Relaxed structures: Cs2RuF2Br4

In Cs2RuF2Br4, a fraction x of the Br atoms was replaced by I. Every composition used one cell of 9 atoms with 4 of these sites, and the atoms and the lattice relaxed.

Cs2RuF2Br4 (I4/mmm), spin-polarized, unstable to distortion according to a learned potential, relaxed in PBEsol (VASP):
{"group": "I4/mmm", "cell": {"a": 7.443, "c": 10.208}, "sites": [["Br", "8h", 0.2365, 0.2365, 0], ["Cs", "4d", 0, 0.5, 0.25], ["F", "4e", 0, 0, 0.1854], ["Ru", "2a", 0, 0, 0]]}

Cs2RuF2Br4 (I4/mmm), spin-polarized, unstable to distortion according to a learned potential, relaxed in r2SCAN (VASP):
{"group": "I4/mmm", "cell": {"a": 7.527, "c": 10.404}, "sites": [["Br", "8h", 0.2362, 0.2362, 0], ["Cs", "4d", 0, 0.5, 0.25], ["F", "4e", 0, 0, 0.1822], ["Ru", "2a", 0, 0, 0]]}

Cs2RuF2IBr3 (Fmm2), spin-polarized, unstable to distortion according to a learned potential, relaxed in PBEsol (VASP):
{"group": "Fmm2", "cell": {"a": 10.317, "b": 11.079, "c": 10.389}, "sites": [["Br", "4a", 0, 0, 0.7576], ["Br", "8c", 0, 0.2251, 0.9981], ["Cs", "8b", 0.25, 0.25, 0.2473], ["F", "8d", 0.1833, 0, 0.9985], ["I", "4a", 0, 0, 0.256], ["Ru", "4a", 0, 0, 0.9987]]}

Cs2RuF2IBr3 (Fmm2), spin-polarized, unstable to distortion according to a learned potential, relaxed in r2SCAN (VASP):
{"group": "Fmm2", "cell": {"a": 10.512, "b": 11.272, "c": 10.483}, "sites": [["Br", "4a", 0, 0, 0.2432], ["Br", "8c", 0, 0.2234, 0.0019], ["Cs", "8b", 0.25, 0.25, 0.2527], ["F", "8d", 0.1802, 0, 0.0016], ["I", "4a", 0, 0, 0.7431], ["Ru", "4a", 0, 0, 0.0014]]}

Cs2RuF2I2Br2 (Fmmm), spin-polarized, unstable to distortion according to a learned potential, relaxed in PBEsol (VASP):
{"group": "Fmmm", "cell": {"a": 10.241, "b": 10.402, "c": 11.473}, "sites": [["Br", "8i", 0, 0, 0.2177], ["Cs", "8f", 0.25, 0.25, 0.25], ["F", "8h", 0, 0.1818, 0], ["I", "8g", 0.2372, 0, 0.5], ["Ru", "4a", 0, 0, 0]]}

Cs2RuF2I2Br2 (Fmmm), spin-polarized, unstable to distortion according to a learned potential, relaxed in r2SCAN (VASP):
{"group": "Fmmm", "cell": {"a": 10.314, "b": 10.608, "c": 11.713}, "sites": [["Br", "8i", 0, 0, 0.2154], ["Cs", "8f", 0.25, 0.25, 0.25], ["F", "8h", 0, 0.1785, 0], ["I", "8g", 0.2353, 0, 0.5], ["Ru", "4a", 0, 0, 0]]}

Cs2RuF2I3Br (Fmm2), spin-polarized, unstable to distortion according to a learned potential, relaxed in PBEsol (VASP):
{"group": "Fmm2", "cell": {"a": 10.493, "b": 10.91, "c": 11.427}, "sites": [["Br", "4a", 0, 0, 0.7771], ["Cs", "8b", 0.25, 0.25, 0.2513], ["F", "8d", 0.1801, 0, 0.9966], ["I", "4a", 0, 0, 0.2315], ["I", "8c", 0, 0.2469, 0.9992], ["Ru", "4a", 0, 0, 0.9973]]}

Cs2RuF2I3Br (Fmm2), spin-polarized, unstable to distortion according to a learned potential, relaxed in r2SCAN (VASP):
{"group": "Fmm2", "cell": {"a": 10.676, "b": 11.068, "c": 11.674}, "sites": [["Br", "4a", 0, 0, 0.7792], ["Cs", "8b", 0.25, 0.25, 0.2516], ["F", "8d", 0.1772, 0, 0.9964], ["I", "4a", 0, 0, 0.2293], ["I", "8c", 0, 0.2468, 0.9992], ["Ru", "4a", 0, 0, 0.9971]]}

Cs2RuF2I4 (I4/mmm), spin-polarized, unstable to distortion according to a learned potential, relaxed in PBEsol (VASP):
{"group": "I4/mmm", "cell": {"a": 8.04, "c": 10.554}, "sites": [["Cs", "4d", 0, 0.5, 0.25], ["F", "4e", 0, 0, 0.1789], ["I", "8h", 0.2372, 0.2372, 0], ["Ru", "2a", 0, 0, 0]]}

Cs2RuF2I4 (I4/mmm), spin-polarized, unstable to distortion according to a learned potential, relaxed in r2SCAN (VASP):
{"group": "I4/mmm", "cell": {"a": 8.209, "c": 10.731}, "sites": [["Cs", "4d", 0, 0.5, 0.25], ["F", "4e", 0, 0, 0.1761], ["I", "8h", 0.2355, 0.2355, 0], ["Ru", "2a", 0, 0, 0]]}
